Relaxed structures: Pm-3m ErMg(100) on Fddd TiGe2(010)

5 cells of ErMg(100) on 3 of TiGe2(010), with [011] along [101]; the film is strained by −1.5% and −5.0% in the plane and +4.8% along its normal. The learned potential PET-MAD placed the film on the substrate, for up to three pairs of terminations. DFT then relaxed up to 6 Å on each side of the interface, with the rest of the substrate held and the rest of the film rigid, and the same atoms of each slab alone.

The interface (20 Er, 36 Ge, 20 Mg and 18 Ti atoms), relaxed in r2SCAN+rVV10:
94
Lattice="-2.5078 4.3698 0 -12.5391 -4.3698 0 0 0 40.96" pbc="T T F"
Ge -13.781 -2.179 6.619
Ge -8.766 -2.179 6.619
Ge -6.258 2.191 6.619
Ti -15.041 0.001 7.333
Ti -10.025 0.001 7.333
Ti -5.01 0.001 7.333
Ge -11.276 -2.186 7.83
Ge -8.768 2.184 7.83
Ge -3.752 2.184 7.83
Ge -12.535 -0.005 8.44
Ge -7.52 -0.005 8.44
Ge -2.504 -0.005 8.44
Ti -8.778 -2.186 9.388
Ti -6.27 2.184 9.388
Ti -1.254 2.184 9.388
Ge -15.045 0 10.06
Ge -10.029 0 10.06
Ge -5.013 0 10.06
Ge -11.288 -2.185 10.701
Ge -6.272 -2.185 10.701
Ge -3.764 2.185 10.701
Ti -12.54 0.002 11.426
Ti -7.524 0.002 11.426
Ti -2.508 0.002 11.426
Ge -8.777 -2.185 12.159
Ge -6.27 2.185 12.159
Ge -1.254 2.185 12.159
Ge -10.031 0 12.889
Ge -5.016 0 12.889
Ge 0 0 12.889
Ti -11.285 -2.185 13.605
Ti -8.785 2.173 13.575
Ti -3.754 2.196 13.574
Ge -7.536 -0.027 14.268
Ge -2.492 0.027 14.265
Ge -12.537 0.001 14.39
Ge -6.266 2.183 14.942
Ge -13.719 -2.189 15.043
Ge -8.852 -2.177 15.046
Ti -5.012 -0.002 15.811
Ti -14.985 0.009 15.884
Ti -10.099 -0.009 15.897
Ge -8.734 2.098 16.384
Ge -3.798 2.266 16.394
Ge -11.293 -2.188 17.122
Ge -7.365 -0.151 17.119
Ge -2.645 0.141 17.097
Ge -12.547 -0.001 17.228
Ti -6.266 2.188 17.656
Ti -8.737 -2.191 17.786
Ti -1.305 2.19 17.794
Ge -5.029 -0.009 18.831
Ge -8.832 0.972 18.885
Ge -3.742 3.388 18.907
Er -11.615 -3.83 19.68
Er -10.98 -0.549 19.68
Er -7.3 -1.115 20.232
Er -2.765 1.102 20.229
Er -6.288 2.177 20.506
Mg -9.563 -2.635 21.981
Mg -13.038 -1.749 21.977
Mg -8.713 0.883 22.189
Mg -3.858 3.473 22.183
Mg -5.032 -0.007 22.327
Er -11.768 -3.926 24.101
Er -7.331 -1.298 24.128
Er -10.835 -0.459 24.101
Er -2.732 1.283 24.125
Er -6.286 2.178 24.158
Mg -9.546 -2.629 26.066
Mg -13.057 -1.755 26.066
Mg -5.032 -0.007 26.066
Mg -8.543 0.867 26.066
Mg -4.029 3.488 26.066
Er -11.803 -3.94 28.029
Er -7.289 -1.318 28.029
Er -10.8 -0.444 28.029
Er -2.775 1.304 28.029
Er -6.286 2.177 28.029
Mg -9.544 -2.63 30.04
Mg -13.055 -1.756 30.04
Mg -5.03 -0.008 30.04
Mg -8.541 0.866 30.04
Mg -4.027 3.487 30.04
Er -11.803 -3.94 32.076
Er -7.289 -1.318 32.076
Er -10.8 -0.444 32.076
Er -2.775 1.304 32.076
Er -6.286 2.178 32.076
Mg -9.545 -2.63 34.153
Mg -13.056 -1.756 34.153
Mg -5.031 -0.008 34.153
Mg -8.542 0.866 34.153
Mg -4.028 3.488 34.153

The strained slab of Pm-3m ErMg(100) alone (20 Er and 20 Mg atoms), relaxed in r2SCAN+rVV10:
40
Lattice="-2.5078 4.3698 0 -12.5391 -4.3698 0 0 0 28" pbc="T T F"
Er -11.795 -3.943 7.171
Er -7.281 -1.321 7.171
Er -10.791 -0.447 7.171
Er -2.766 1.301 7.171
Er -6.277 2.175 7.171
Mg -9.537 -2.632 9.058
Mg -13.049 -1.758 9.058
Mg -5.023 -0.01 9.058
Mg -8.534 0.864 9.058
Mg -4.02 3.485 9.058
Er -11.795 -3.943 10.988
Er -7.281 -1.321 10.988
Er -10.792 -0.447 10.988
Er -2.767 1.301 10.988
Er -6.277 2.175 10.988
Mg -9.538 -2.633 12.959
Mg -13.049 -1.759 12.959
Mg -5.024 -0.011 12.959
Mg -8.535 0.863 12.959
Mg -4.021 3.485 12.959
Er -11.795 -3.943 14.922
Er -7.281 -1.322 14.922
Er -10.792 -0.448 14.922
Er -2.767 1.3 14.922
Er -6.278 2.174 14.922
Mg -9.536 -2.634 16.933
Mg -13.047 -1.76 16.933
Mg -5.022 -0.012 16.933
Mg -8.533 0.862 16.933
Mg -4.019 3.484 16.933
Er -11.795 -3.943 18.968
Er -7.281 -1.322 18.968
Er -10.792 -0.448 18.968
Er -2.767 1.3 18.968
Er -6.277 2.174 18.968
Mg -9.537 -2.633 21.046
Mg -13.048 -1.759 21.046
Mg -5.023 -0.011 21.046
Mg -8.534 0.863 21.046
Mg -4.019 3.485 21.046

The interface (20 Er, 36 Ge, 20 Mg and 18 Ti atoms), relaxed in r2SCAN+rVV10:
94
Lattice="-2.5078 4.3698 0 -12.5391 -4.3698 0 0 0 40.32" pbc="T T F"
Ge -13.781 -2.179 6.51
Ge -8.766 -2.179 6.51
Ge -6.258 2.191 6.51
Ti -15.041 0.001 7.225
Ti -10.025 0.001 7.225
Ti -5.01 0.001 7.225
Ge -11.276 -2.186 7.721
Ge -8.768 2.184 7.721
Ge -3.752 2.184 7.721
Ge -12.535 -0.005 8.332
Ge -7.52 -0.005 8.332
Ge -2.504 -0.005 8.332
Ti -8.778 -2.186 9.279
Ti -6.27 2.184 9.279
Ti -1.254 2.184 9.279
Ge -15.045 0 9.952
Ge -10.029 0 9.952
Ge -5.013 0 9.952
Ge -11.288 -2.185 10.593
Ge -6.272 -2.185 10.593
Ge -3.764 2.185 10.593
Ti -12.54 0.002 11.317
Ti -7.524 0.002 11.317
Ti -2.508 0.002 11.317
Ge -8.777 -2.185 12.05
Ge -6.27 2.185 12.05
Ge -1.254 2.185 12.05
Ge -10.031 0 12.78
Ge -5.016 0 12.78
Ge 0 0 12.78
Ti -11.279 -2.187 13.528
Ti -6.277 -2.181 13.529
Ti -3.762 2.185 13.515
Ge -12.524 0.008 14.219
Ge -7.538 -0.005 14.219
Ge -2.507 0 14.186
Ge -13.774 -2.165 14.891
Ge -8.777 -2.183 14.944
Ge -6.289 2.165 14.894
Ti -5.014 0 15.633
Ti 0 0.002 15.635
Ti -10.032 0.001 15.738
Ge -11.29 -2.2 16.43
Ge -6.266 -2.166 16.43
Ge -3.761 2.185 16.382
Ge -2.506 0 16.971
Ge -12.526 -0.014 17.324
Ge -7.541 0.017 17.335
Ti -8.78 -2.183 17.634
Ti -6.217 2.185 17.6
Ti -1.305 2.187 17.597
Ge -4.836 -0.003 18.374
Ge -0.178 0.007 18.379
Ge -10.038 0.001 18.534
Mg -11.227 -2.243 19.391
Mg -6.331 -2.13 19.387
Mg -2.51 -0.011 19.879
Mg -14.008 -1.132 20.254
Mg -6.072 1.111 20.251
Er -8.482 -0.519 21.148
Er -11.596 0.504 21.154
Er -12.788 -3.202 21.907
Er -4.778 -1.187 21.911
Er -3.771 2.175 22.03
Mg -10.475 -1.717 23.521
Mg -9.6 1.699 23.522
Mg -13.894 -0.874 23.677
Mg -6.184 0.853 23.68
Mg -2.513 -0.008 23.846
Er -12.797 -3.068 25.645
Er -4.772 -1.32 25.645
Er -8.283 -0.447 25.645
Er -11.794 0.427 25.645
Er -3.769 2.175 25.645
Mg -10.54 -1.757 27.609
Mg -14.051 -0.883 27.609
Mg -2.515 -0.01 27.609
Mg -6.026 0.864 27.609
Mg -9.537 1.738 27.609
Er -12.8 -3.067 29.626
Er -4.775 -1.319 29.626
Er -8.286 -0.445 29.626
Er -11.797 0.429 29.626
Er -3.772 2.177 29.626
Mg -10.538 -1.755 31.645
Mg -14.049 -0.881 31.645
Mg -2.513 -0.007 31.645
Mg -6.024 0.867 31.645
Mg -9.535 1.741 31.645
Er -12.796 -3.066 33.611
Er -4.771 -1.318 33.611
Er -8.282 -0.444 33.611
Er -11.793 0.429 33.611
Er -3.768 2.177 33.611

The strained slab of Pm-3m ErMg(100) alone (20 Er and 20 Mg atoms), relaxed in r2SCAN+rVV10:
40
Lattice="-2.5078 4.3698 0 -12.5391 -4.3698 0 0 0 28" pbc="T T F"
Mg -10.54 -1.761 6.998
Mg -14.054 -0.888 6.999
Mg -2.516 -0.013 7
Mg -6.025 0.863 6.999
Mg -9.539 1.735 6.998
Er -12.798 -3.071 9.078
Er -4.774 -1.324 9.078
Er -8.284 -0.449 9.077
Er -11.796 0.424 9.077
Er -3.77 2.172 9.078
Mg -10.541 -1.76 11.088
Mg -14.052 -0.886 11.089
Mg -2.517 -0.012 11.088
Mg -6.028 0.861 11.089
Mg -9.539 1.735 11.088
Er -12.799 -3.071 13.085
Er -4.774 -1.323 13.085
Er -8.285 -0.449 13.085
Er -11.796 0.425 13.085
Er -3.771 2.172 13.085
Mg -10.542 -1.76 15.049
Mg -14.053 -0.886 15.049
Mg -2.517 -0.012 15.049
Mg -6.028 0.862 15.049
Mg -9.539 1.735 15.049
Er -12.802 -3.07 17.066
Er -4.777 -1.322 17.066
Er -8.288 -0.448 17.066
Er -11.799 0.426 17.066
Er -3.774 2.174 17.066
Mg -10.54 -1.757 19.085
Mg -14.052 -0.884 19.085
Mg -2.515 -0.01 19.085
Mg -6.026 0.864 19.085
Mg -9.537 1.738 19.085
Er -12.798 -3.069 21.051
Er -4.773 -1.321 21.051
Er -8.284 -0.447 21.051
Er -11.795 0.427 21.051
Er -3.77 2.174 21.051
